Relaxed structures from a DFT study of an O vacancy near the interface of amorphous HfO2 on monolayer WS2

They can include metastable forms and reference structures, such as a clean host or a free molecule. Learned potentials proposed many of the starting structures, and made any amorphous part.

A periodic cell (H8Hf46O95S32W16, charge +1, net moment 1 μB), relaxed in HSE06+D3(BJ):
197
Lattice="12.6808 0 0 0 10.9819 0 0 0 19.6542" pbc="T T T"
S 1.293 1.36 1.537
S 4.454 1.364 1.54
S 7.626 1.361 1.527
S 6.039 4.102 1.528
S 9.229 4.094 1.533
S 12.398 4.097 1.533
S 1.301 6.847 1.523
S 10.812 6.84 1.507
S 7.626 6.853 1.514
S 2.887 9.608 1.527
S 6.04 9.607 1.544
S 9.22 9.62 1.539
S 12.405 9.609 1.507
S 10.812 1.368 1.555
S 2.873 4.1 1.553
S 4.446 6.864 1.55
W 10.823 8.676 3.048
W 2.872 0.448 3.092
W 6.044 0.449 3.091
W 12.397 0.437 3.088
W 9.21 0.457 3.085
W 1.292 3.185 3.1
W 4.463 3.191 3.093
W 7.63 3.194 3.073
W 10.812 3.202 3.096
W 2.877 5.935 3.092
W 6.047 5.939 3.075
W 9.214 5.938 3.06
W 12.397 5.935 3.072
W 1.3 8.679 3.065
W 4.463 8.69 3.092
W 7.624 8.678 3.069
S 1.282 1.35 4.639
S 4.458 1.361 4.644
S 7.624 1.371 4.637
S 10.796 1.36 4.64
S 2.885 4.107 4.65
S 6.054 4.115 4.628
S 9.21 4.12 4.627
S 12.395 4.122 4.642
S 1.296 6.855 4.628
S 4.47 6.853 4.634
S 7.635 6.854 4.617
S 10.795 6.851 4.598
S 2.871 9.592 4.634
S 6.055 9.596 4.642
S 9.227 9.571 4.583
S 12.399 9.573 4.604
H 9.076 10.053 6.7
H 11.353 7.364 6.894
H 8.976 3.412 7.151
O 12.193 7.48 7.348
O 11.958 10.72 7.291
O 2.272 1.826 7.377
H 6.288 5.405 7.401
O 9.191 10.723 7.379
O 6.71 6.263 7.543
Hf 10.709 1.199 7.568
O 12.048 2.577 7.564
O 1.595 4.678 7.707
O 3.588 6.581 7.652
O 5.313 3.844 7.838
O 4.394 9.707 7.77
O 8.913 2.817 7.912
O 1.961 9.782 7.969
O 5.264 1.043 8.159
Hf 3.273 0.443 8.252
Hf 3.611 4.727 8.355
O 11.034 5.033 8.402
Hf 12.675 9.279 8.354
Hf 1.041 2.868 8.517
O 7.627 8.904 8.514
Hf 0.12 5.837 8.641
Hf 3.268 8.205 8.628
Hf 6.64 2.595 8.653
Hf 6.06 10.14 8.802
O 1.291 7.561 9.102
O 7.523 0.635 9.257
Hf 7.21 6.954 9.27
O 10.761 8.833 9.408
Hf 9.144 10.027 9.434
O 10.463 0.723 9.461
O 9.133 6.447 9.466
O 2.951 3.191 9.634
O 7.489 4.444 9.574
O 5.323 8.05 9.562
Hf 9.632 4.425 9.658
O 0.568 4.293 9.984
O 3.028 0.267 10.233
O 3.717 5.543 10.222
O 0.443 9.857 10.269
O 5.965 2.535 10.496
O 12.242 6.592 10.521
O 11.107 3.224 10.651
O 3.08 8.353 10.739
O 5.712 10.596 10.695
O 8.498 8.553 10.894
O 8.543 2.65 10.994
Hf 10.248 7.366 10.974
O 6.482 6.218 11.125
Hf 1.128 0.586 11.248
Hf 0.861 8.091 11.192
Hf 10.294 1.587 11.342
Hf 4.626 7.01 11.319
O 8.884 10.934 11.336
Hf 7.097 1.045 11.406
O 10.271 5.372 11.413
Hf 2.981 3.988 11.532
Hf 6.851 4.148 11.581
Hf 12.21 4.713 11.727
Hf 4.011 10.229 11.791
O 1.543 5.368 12.046
O 1.809 2.308 12.139
O 11.66 8.349 12.145
O 12.036 0.783 12.219
O 4.917 4.215 12.335
O 2.021 10.252 12.442
O 5.174 8.657 12.487
Hf 8.305 9.313 12.794
O 4.521 0.638 13.013
O 6.888 2.409 13.027
O 9.324 7.415 13.025
O 1.546 7.893 13.021
O 8.193 4.681 13.053
O 7.088 10.846 13.132
O 3.794 6.552 13.156
O 9.816 1.717 13.315
O 12.315 3.58 13.421
O 12.192 6.16 13.648
O 9.974 9.859 13.574
O 2.831 4.018 13.734
Hf 1.826 6.089 14.013
Hf 11.084 7.971 14.097
Hf 11.192 0.397 14.178
Hf 1.351 2.617 14.195
O 6.043 5.995 14.222
Hf 8.549 3.029 14.312
Hf 5.056 7.792 14.344
Hf 5.897 0.903 14.422
Hf 8.081 6.303 14.418
O 7.208 8.33 14.393
Hf 1.623 9.462 14.4
Hf 4.678 4.498 14.494
O 12.277 9.626 14.556
O 1.731 0.551 14.679
O 3.565 9.106 14.859
O 4.815 2.509 15.157
Hf 11.584 4.794 15.201
O 10.019 6.187 15.164
O 0.967 4.576 15.345
O 12.468 1.768 15.387
O 1.348 7.559 15.372
O 7.526 1.786 15.531
O 10.2 3.286 15.482
O 7.822 4.551 15.525
O 3.453 5.851 15.499
O 5.73 10.307 15.643
O 10.202 0.563 15.844
O 10.001 8.718 15.9
O 2.281 2.598 16.139
O 12.01 6.546 16.439
O 5.258 7.829 16.375
O 7.873 6.964 16.494
O 5.306 4.526 16.614
Hf 7.077 8.921 16.603
Hf 1.3 0.73 16.741
O 1.662 9.68 16.652
Hf 3.905 9.515 16.866
Hf 11.242 2.1 17.075
Hf 4.258 2.457 17.12
Hf 10.204 7.125 17.142
O 11.852 4.091 17.178
O 8.104 10.528 17.168
O 3.358 0.541 17.317
Hf 1.248 3.993 17.32
Hf 0.849 7.734 17.263
O 12.088 0.139 17.442
Hf 7.227 5.091 17.351
Hf 10.285 10.193 17.381
Hf 7.767 1.562 17.506
Hf 3.82 5.994 17.473
O 3.077 7.922 17.816
O 5.828 1.571 17.936
O 1.655 5.93 17.869
O 0.57 2.222 18.037
O 11.652 8.459 17.963
O 7.844 3.445 18.134
O 3.273 4.004 18.062
O 5.661 9.495 18.143
O 9.756 1.281 18.216
O 9.181 5.674 18.251
O 9.021 8.534 18.286
O 5.688 6.089 18.535
H 5.834 10.378 18.492
H 9.547 4.892 18.67
H 5.852 6.828 19.125
H 8.922 8.414 19.232

A periodic cell (H8Hf46O95S32W16), relaxed in HSE06+D3(BJ):
197
Lattice="12.6808 0 0 0 10.9819 0 0 0 19.6542" pbc="T T T"
S 1.292 1.345 1.54
S 4.449 1.349 1.543
S 7.621 1.346 1.527
S 6.034 4.088 1.53
S 9.225 4.081 1.532
S 12.397 4.082 1.535
S 1.299 6.831 1.525
S 7.622 6.839 1.518
S 10.809 6.826 1.509
S 2.885 9.595 1.53
S 6.037 9.591 1.548
S 9.216 9.603 1.543
S 12.402 9.594 1.507
S 10.809 1.353 1.554
S 2.869 4.084 1.557
S 4.442 6.848 1.553
W 2.869 0.433 3.097
W 6.04 0.435 3.092
W 9.207 0.443 3.085
W 12.395 0.422 3.088
W 1.289 3.169 3.105
W 4.46 3.177 3.096
W 7.626 3.179 3.073
W 10.809 3.188 3.095
W 2.873 5.92 3.095
W 6.044 5.924 3.078
W 9.212 5.925 3.062
W 12.394 5.92 3.074
W 1.297 8.664 3.066
W 4.459 8.674 3.095
W 7.621 8.663 3.074
W 10.821 8.661 3.051
S 1.277 1.333 4.646
S 4.456 1.347 4.648
S 10.792 1.347 4.636
S 7.621 1.358 4.636
S 6.052 4.099 4.63
S 9.208 4.105 4.627
S 12.39 4.107 4.645
S 1.292 6.841 4.631
S 4.467 6.837 4.639
S 7.633 6.838 4.62
S 10.793 6.836 4.602
S 2.867 9.576 4.637
S 6.051 9.582 4.646
S 9.226 9.558 4.587
S 12.398 9.558 4.604
S 2.88 4.092 4.654
H 9.052 10.074 6.707
H 11.299 7.394 6.969
H 8.98 3.414 7.148
O 11.867 10.661 7.232
O 2.35 1.966 7.309
H 6.279 5.424 7.44
O 12.167 7.502 7.365
O 9.129 10.761 7.373
O 12.053 2.551 7.502
Hf 10.699 1.191 7.566
O 6.718 6.281 7.551
O 1.607 4.722 7.708
O 3.615 6.61 7.67
O 5.314 3.873 7.823
O 4.341 9.766 7.808
O 8.919 2.821 7.91
O 1.922 9.801 7.946
O 5.205 1.085 8.227
Hf 3.155 0.51 8.305
Hf 3.584 4.727 8.343
O 11.031 5.033 8.379
Hf 12.661 9.31 8.37
Hf 1.018 2.809 8.516
O 7.577 8.947 8.515
Hf 0.132 5.833 8.623
Hf 3.255 8.231 8.633
Hf 6.601 2.605 8.668
Hf 6.002 10.192 8.842
O 1.285 7.571 9.089
O 7.499 0.665 9.268
Hf 7.201 7.002 9.271
O 9.12 6.455 9.448
O 10.724 8.846 9.41
Hf 9.106 10.042 9.43
O 10.437 0.719 9.454
O 2.985 3.201 9.641
O 7.488 4.431 9.577
Hf 9.627 4.433 9.633
O 5.306 8.069 9.573
O 0.565 4.284 9.964
O 3.708 5.549 10.222
O 3.11 0.22 10.297
O 0.431 9.826 10.298
O 5.957 2.551 10.525
O 12.242 6.588 10.51
O 11.093 3.229 10.627
O 3.069 8.333 10.749
O 5.746 10.584 10.757
O 8.476 8.547 10.887
O 8.541 2.655 11.02
Hf 10.243 7.372 10.955
Hf 1.148 0.619 11.142
O 6.486 6.224 11.114
Hf 0.873 8.077 11.187
Hf 10.302 1.588 11.329
Hf 4.621 7.008 11.309
O 8.875 10.934 11.336
Hf 7.094 1.058 11.426
O 10.269 5.377 11.393
Hf 2.993 3.982 11.518
Hf 6.863 4.159 11.579
Hf 12.211 4.708 11.699
Hf 3.999 10.223 11.845
O 1.541 5.355 12.041
O 1.825 2.303 12.139
O 11.652 8.333 12.14
O 12.046 0.801 12.19
O 4.927 4.227 12.34
O 2.027 10.235 12.445
O 5.193 8.636 12.5
Hf 8.298 9.316 12.788
O 4.537 0.65 13.047
O 9.316 7.418 13.022
O 1.542 7.876 13.023
O 6.887 2.425 13.052
O 8.207 4.69 13.06
O 3.794 6.544 13.157
O 7.117 10.863 13.168
O 9.823 1.717 13.31
O 12.32 3.584 13.408
O 9.978 9.859 13.558
O 2.838 4.015 13.736
O 12.196 6.162 13.653
Hf 1.828 6.08 14.004
Hf 11.21 0.394 14.143
Hf 11.087 7.971 14.078
Hf 1.36 2.607 14.17
O 6.055 5.987 14.227
Hf 8.56 3.031 14.305
Hf 5.051 7.773 14.342
Hf 5.91 0.909 14.439
Hf 8.089 6.307 14.421
O 7.211 8.334 14.404
Hf 1.632 9.465 14.372
Hf 4.684 4.491 14.484
O 12.285 9.621 14.545
O 1.748 0.548 14.68
O 3.574 9.104 14.855
O 4.829 2.518 15.171
Hf 11.595 4.794 15.19
O 10.029 6.19 15.163
O 0.974 4.574 15.339
O 12.48 1.764 15.37
O 1.361 7.556 15.37
O 7.545 1.798 15.546
O 10.214 3.286 15.475
O 7.841 4.554 15.534
O 3.467 5.851 15.498
O 5.729 10.316 15.665
O 10.224 0.556 15.824
O 10.006 8.717 15.892
O 2.295 2.597 16.133
O 5.263 7.828 16.378
O 12.022 6.534 16.45
O 7.88 6.968 16.502
O 5.319 4.531 16.625
Hf 7.08 8.924 16.595
Hf 1.313 0.728 16.73
O 1.676 9.68 16.653
Hf 3.91 9.516 16.86
Hf 11.255 2.096 17.054
Hf 4.264 2.459 17.124
Hf 10.218 7.126 17.134
O 11.863 4.084 17.172
O 8.111 10.529 17.17
O 3.368 0.542 17.322
Hf 1.258 3.991 17.308
Hf 0.865 7.733 17.253
O 12.101 0.141 17.437
Hf 7.235 5.093 17.351
Hf 10.299 10.194 17.359
Hf 7.776 1.566 17.513
Hf 3.832 5.995 17.469
O 3.087 7.921 17.82
O 5.835 1.575 17.947
O 1.67 5.927 17.866
O 11.668 8.465 17.95
O 0.584 2.221 18.029
O 7.848 3.449 18.148
O 3.282 4.003 18.066
O 5.667 9.488 18.15
O 9.768 1.288 18.201
O 9.2 5.674 18.25
O 9.046 8.538 18.288
O 5.699 6.102 18.542
H 5.842 10.374 18.492
H 9.569 4.883 18.649
H 5.863 6.873 19.088
H 8.962 8.425 19.236

A periodic cell (H16Hf92O191S64W32, charge +2), relaxed in HSE06+D3(BJ):
395
Lattice="12.6809 10.9819 0 -12.6808 10.9819 0 0 0 19.6542" pbc="T T T"
S 1.29 1.365 1.531
S -3.454 4.102 1.536
S -0.288 4.105 1.529
S 2.872 4.11 1.542
S -1.871 6.847 1.505
S -5.056 6.858 1.516
S 1.3 6.857 1.517
S 4.446 6.877 1.544
S 7.626 6.864 1.512
S -9.796 9.613 1.526
S -6.641 9.611 1.54
S -3.461 9.624 1.534
S -0.274 9.619 1.501
S 2.89 9.622 1.528
S 6.04 9.62 1.549
S 9.22 9.63 1.541
S -8.228 12.351 1.53
S -5.056 12.351 1.516
S -1.865 12.359 1.547
S 1.298 12.353 1.541
S 4.454 12.357 1.546
S 7.625 12.353 1.533
S -6.64 15.094 1.518
S -3.45 15.086 1.526
S -0.278 15.088 1.533
S 6.038 15.092 1.534
S -1.87 17.833 1.507
S 1.301 17.839 1.526
S -0.278 20.598 1.51
S 10.809 12.358 1.558
S 2.874 15.091 1.559
S 4.445 17.854 1.554
W -1.856 8.685 3.043
W -0.286 0.446 3.088
W -1.871 3.21 3.098
W 1.292 3.193 3.09
W -6.634 5.948 3.079
W -3.467 5.947 3.062
W -0.285 5.944 3.068
W 2.876 5.945 3.083
W 6.046 5.947 3.068
W -8.219 8.699 3.092
W -5.057 8.685 3.067
W 1.3 8.689 3.061
W 4.461 8.698 3.092
W 7.623 8.687 3.072
W -9.81 11.438 3.084
W -6.637 11.439 3.082
W -3.472 11.447 3.074
W -0.284 11.427 3.084
W 2.873 11.439 3.098
W 6.042 11.442 3.096
W 9.209 11.448 3.091
W -8.217 14.181 3.08
W -5.051 14.183 3.063
W -1.869 14.192 3.091
W 1.292 14.177 3.106
W 4.463 14.182 3.1
W 7.629 14.185 3.079
W -3.468 16.928 3.057
W -0.285 16.926 3.071
W 2.876 16.927 3.095
W -1.861 19.667 3.052
W 1.298 19.671 3.069
S 1.284 1.36 4.629
S -3.469 4.131 4.631
S -0.283 4.132 4.636
S 2.888 4.114 4.636
S -5.044 6.865 4.619
S -1.883 6.862 4.596
S 1.297 6.864 4.622
S 4.469 6.858 4.629
S 7.633 6.858 4.614
S -9.81 9.605 4.633
S -6.624 9.608 4.638
S -3.451 9.582 4.577
S -0.28 9.582 4.6
S 2.869 9.598 4.636
S 6.052 9.603 4.645
S 9.223 9.579 4.59
S -1.891 12.347 4.628
S 1.28 12.338 4.645
S -8.222 12.353 4.634
S -5.057 12.361 4.626
S 7.623 12.363 4.643
S 10.798 12.352 4.647
S -6.627 15.103 4.617
S -3.472 15.107 4.621
S -0.29 15.115 4.64
S 6.054 15.107 4.634
S -1.888 17.839 4.598
S 1.293 17.846 4.631
S 4.47 17.846 4.637
S -0.285 20.566 4.609
S 4.459 12.352 4.652
S 2.885 15.102 4.655
H -3.603 10.057 6.696
H 9.019 10.109 6.704
H -1.358 7.47 6.895
H -1.364 18.375 6.892
H -3.708 14.372 7.13
H -3.679 3.439 7.181
O -0.806 10.674 7.257
O 2.495 13.105 7.27
O -0.524 18.482 7.347
O -0.521 7.549 7.361
O -3.544 10.738 7.371
O 9.215 10.755 7.387
O 12.003 10.758 7.362
O -10.476 12.703 7.377
O -0.664 13.558 7.358
H -6.331 16.407 7.444
H 6.269 16.409 7.415
O -5.949 6.269 7.545
Hf -1.995 12.175 7.54
O -0.614 2.592 7.637
O 1.622 4.774 7.596
O 6.675 6.32 7.599
Hf 10.72 12.202 7.598
O 1.557 15.758 7.647
O 3.613 17.55 7.621
O 3.612 6.676 7.677
O -8.294 9.662 7.772
O 4.3 9.858 7.847
O -7.364 14.848 7.828
O 5.332 14.876 7.826
O -3.782 13.773 7.887
O 8.946 13.834 7.949
O -10.725 9.744 7.998
O 1.903 9.839 7.984
O -7.435 12.004 8.131
Hf -9.411 11.374 8.237
Hf 3.676 4.831 8.341
O 5.176 12.122 8.293
Hf 3.571 15.668 8.29
Hf 1.131 3.046 8.371
O -1.675 5.057 8.378
Hf -0.029 9.334 8.413
Hf 3.097 11.575 8.352
Hf 0.993 13.861 8.357
O -1.683 15.997 8.372
Hf -0.02 20.243 8.38
O -5.058 8.892 8.517
O 7.559 9.013 8.504
Hf 0.066 5.898 8.61
Hf -9.409 8.148 8.643
Hf -6.045 13.567 8.641
Hf 0.092 16.816 8.605
Hf 3.233 8.306 8.653
Hf 6.593 13.604 8.692
Hf -6.622 10.123 8.775
Hf 5.976 10.254 8.868
O 1.276 7.573 9.082
O 1.281 18.515 9.109
Hf -5.48 6.946 9.283
Hf 7.199 7.092 9.283
O -5.174 11.612 9.254
O 7.503 11.68 9.267
O 1.061 12.127 9.317
O -1.944 8.833 9.441
Hf -3.545 10.028 9.431
Hf 9.106 10.066 9.437
O -2.22 11.702 9.444
O -1.957 19.833 9.412
O -3.554 6.44 9.478
O 10.469 11.718 9.486
O -3.594 17.423 9.464
O 2.911 3.222 9.559
O -7.371 8.038 9.585
O 5.292 8.127 9.587
O 2.966 14.199 9.633
O -5.194 15.345 9.557
Hf -3.072 15.399 9.638
O 7.48 15.449 9.607
Hf -3.064 4.421 9.655
O 0.551 4.294 9.91
O 0.553 15.252 9.924
O 3.747 5.517 10.228
O -9.786 11.297 10.217
O 3.68 16.57 10.165
O 3.174 11.188 10.35
O 0.443 20.816 10.307
O 0.434 9.76 10.368
O -0.468 6.568 10.49
O -6.735 13.499 10.482
O -0.486 17.557 10.493
O -1.555 3.202 10.645
O 5.96 13.556 10.554
O -1.59 14.191 10.616
O -7.018 10.62 10.652
O 3.054 8.308 10.761
O -9.618 8.354 10.77
O 5.789 10.592 10.804
O -4.205 8.548 10.901
O 8.451 8.557 10.869
Hf -2.457 7.361 10.99
O -4.145 13.606 11.017
O 8.551 13.661 11.031
Hf -2.468 18.343 10.96
O 6.473 6.213 11.075
O -6.196 6.239 11.154
Hf 0.868 8.012 11.204
Hf 1.181 11.542 11.214
Hf 0.845 18.987 11.201
Hf 4.623 7.026 11.312
O -3.796 10.926 11.329
O 8.861 10.946 11.342
Hf -2.372 12.548 11.335
Hf 4.606 17.943 11.339
O -2.41 5.353 11.419
Hf -11.54 11.451 11.389
Hf -5.58 12.029 11.393
Hf 10.272 12.577 11.371
O -2.426 16.341 11.395
Hf 2.97 3.985 11.51
Hf 7.09 12.068 11.461
Hf 2.947 14.995 11.489
Hf -5.842 15.12 11.555
Hf 6.842 15.166 11.611
Hf -0.479 4.691 11.699
Hf -0.486 15.673 11.672
Hf -8.643 10.193 11.764
Hf 4.043 10.227 11.895
O 1.533 5.376 12.002
O 1.516 16.418 11.995
O 1.759 2.305 12.083
O 1.806 13.308 12.127
O -1.042 19.306 12.134
O -1.029 8.285 12.161
O -0.63 11.77 12.212
O -0.669 0.762 12.25
O -7.782 15.168 12.32
O 4.883 15.287 12.309
O 5.221 8.617 12.513
O -7.508 8.657 12.482
O -10.628 10.244 12.519
O 2.068 10.238 12.494
Hf -4.375 9.311 12.798
Hf 8.252 9.311 12.79
O -3.374 7.41 13.035
O 1.538 7.879 13.043
O -8.187 11.582 13.006
O -5.818 13.38 13.017
O -4.505 15.652 13.034
O -3.395 18.392 12.999
O 1.506 18.889 13.047
O -4.487 4.703 13.08
O 3.779 6.531 13.133
O -5.615 10.833 13.104
O 4.555 11.651 13.07
O 6.868 13.439 13.07
O 7.129 10.892 13.208
O 3.767 17.573 13.194
O -2.863 12.683 13.309
O 9.796 12.701 13.342
O -0.374 3.576 13.408
O -0.367 14.582 13.39
O 9.936 9.844 13.563
O -2.697 9.851 13.561
O 2.803 4.001 13.702
O -0.478 6.143 13.661
O 2.799 15.033 13.709
O -0.498 17.158 13.663
Hf 1.809 6.081 14.008
Hf 1.793 17.068 14.014
Hf -1.599 7.958 14.103
Hf -1.635 18.945 14.084
Hf 1.318 2.613 14.194
O -6.658 6.012 14.236
O 6.033 5.958 14.204
Hf -1.469 11.37 14.159
Hf 11.149 11.359 14.202
Hf 1.342 13.602 14.172
Hf -4.138 13.997 14.286
Hf 8.537 14.034 14.339
Hf -4.613 6.314 14.44
Hf 5.033 7.743 14.358
Hf -7.627 7.823 14.355
O -5.476 8.34 14.405
O 7.189 8.317 14.402
Hf 1.626 9.459 14.402
Hf -6.798 11.87 14.405
Hf -4.617 17.27 14.406
Hf 4.662 4.469 14.47
Hf 5.91 11.904 14.486
Hf 4.647 15.503 14.497
Hf 1.593 20.414 14.458
O -0.403 9.609 14.559
O -0.441 20.588 14.564
O -10.998 11.521 14.681
O 1.719 11.536 14.683
O 3.581 9.11 14.849
O -9.138 9.103 14.886
O -7.892 13.468 15.138
O -2.676 17.182 15.147
Hf -1.104 4.796 15.212
O -2.667 6.187 15.173
O 4.807 13.522 15.168
Hf -1.113 15.777 15.19
O 0.961 4.56 15.344
O 0.943 15.557 15.338
O -0.242 1.774 15.393
O 1.369 7.544 15.383
O -0.223 12.764 15.366
O 1.337 18.521 15.404
O -2.488 3.295 15.501
O -4.871 4.566 15.549
O 3.462 5.85 15.473
O -5.166 12.756 15.508
O -2.493 14.27 15.46
O -4.86 15.518 15.512
O 3.41 16.806 15.523
O -6.96 10.287 15.62
O 7.528 12.796 15.576
O 5.724 10.319 15.695
O -2.477 11.541 15.824
O -2.685 8.714 15.899
O 9.956 8.726 15.911
O 10.171 11.543 15.866
O 2.263 2.587 16.13
O 2.275 13.59 16.129
O -0.67 6.548 16.438
O -7.442 7.827 16.39
O 5.258 7.815 16.378
O 7.86 6.943 16.486
O -4.819 6.974 16.512
O -0.699 17.522 16.457
Hf -5.617 8.924 16.611
Hf 7.081 8.911 16.616
O -7.385 15.486 16.593
O 5.291 15.529 16.63
O -11.054 9.673 16.67
O 1.671 9.681 16.652
Hf -11.406 11.711 16.748
Hf 1.302 11.717 16.733
Hf -8.796 9.503 16.888
Hf 3.911 9.521 16.865
Hf -1.456 2.105 17.089
Hf -1.445 13.079 17.054
Hf -8.434 13.426 17.107
Hf 4.243 13.458 17.128
Hf -2.51 18.103 17.138
O -0.832 4.094 17.191
Hf -2.474 7.131 17.151
O -4.582 10.525 17.153
O 8.083 10.536 17.202
O -0.847 15.069 17.167
Hf 1.243 3.986 17.323
Hf 0.858 7.735 17.265
O -9.345 11.515 17.318
O 3.356 11.529 17.313
Hf 1.23 14.977 17.312
Hf -5.467 16.055 17.335
Hf 0.814 18.702 17.288
Hf -5.469 5.104 17.373
Hf -2.394 10.196 17.366
Hf 10.255 10.192 17.402
O -0.591 11.122 17.423
O 12.065 11.122 17.446
Hf 3.816 5.989 17.458
Hf -4.918 12.538 17.484
Hf 7.75 12.556 17.549
Hf 3.801 16.973 17.487
O 3.079 7.915 17.808
O 3.054 18.902 17.836
O 1.66 5.923 17.862
O -6.862 12.534 17.912
O 1.626 16.909 17.889
O 0.56 2.219 18.044
O 3.269 3.993 18.049
O -1.022 8.462 17.959
O 5.807 12.578 17.954
O 0.56 13.207 18.025
O -1.072 19.441 17.974
O -7.035 9.527 18.14
O -4.852 14.413 18.127
O 3.251 14.991 18.075
O 5.659 9.445 18.163
O -2.931 12.259 18.195
O 9.746 12.272 18.238
O 7.832 14.442 18.164
O -3.518 16.643 18.245
O -3.503 5.683 18.259
O -3.649 8.547 18.292
O 8.965 8.517 18.283
O 5.676 6.066 18.527
H -6.872 10.426 18.458
O -7.01 6.095 18.552
H 5.846 10.306 18.554
H -3.14 4.902 18.681
H -3.147 15.866 18.668
H 5.84 6.814 19.104
H -6.852 6.817 19.164
H -3.733 8.438 19.241
H 8.844 8.382 19.224
